Relaxed surfaces of Cu3Pt4Hg2 (Cmmm)

Miller indices refer to the conventional cell with roughly a = 2.9 Å, b = 34.4 Å, c = 2.9 Å. A slab's termination, or an adsorbate's site, needn't be the most stable one. Unless it was free, the lattice is the bulk crystal's, which may come from another functional.

A (010) slab (3 Cu, 2 Hg and 4 Pt atoms), relaxed in r2SCAN:
9
Lattice="2.924 0 0 0 2.9717 0 0 0 27.5326" pbc="T T F"
Hg 0 0 7.102
Pt 1.462 1.486 9.111
Cu 0 0 10.667
Pt 1.462 1.486 12.215
Cu 0 0 13.766
Pt 1.462 1.486 15.317
Cu 0 0 16.865
Pt 1.462 1.486 18.421
Hg 0 0 20.431
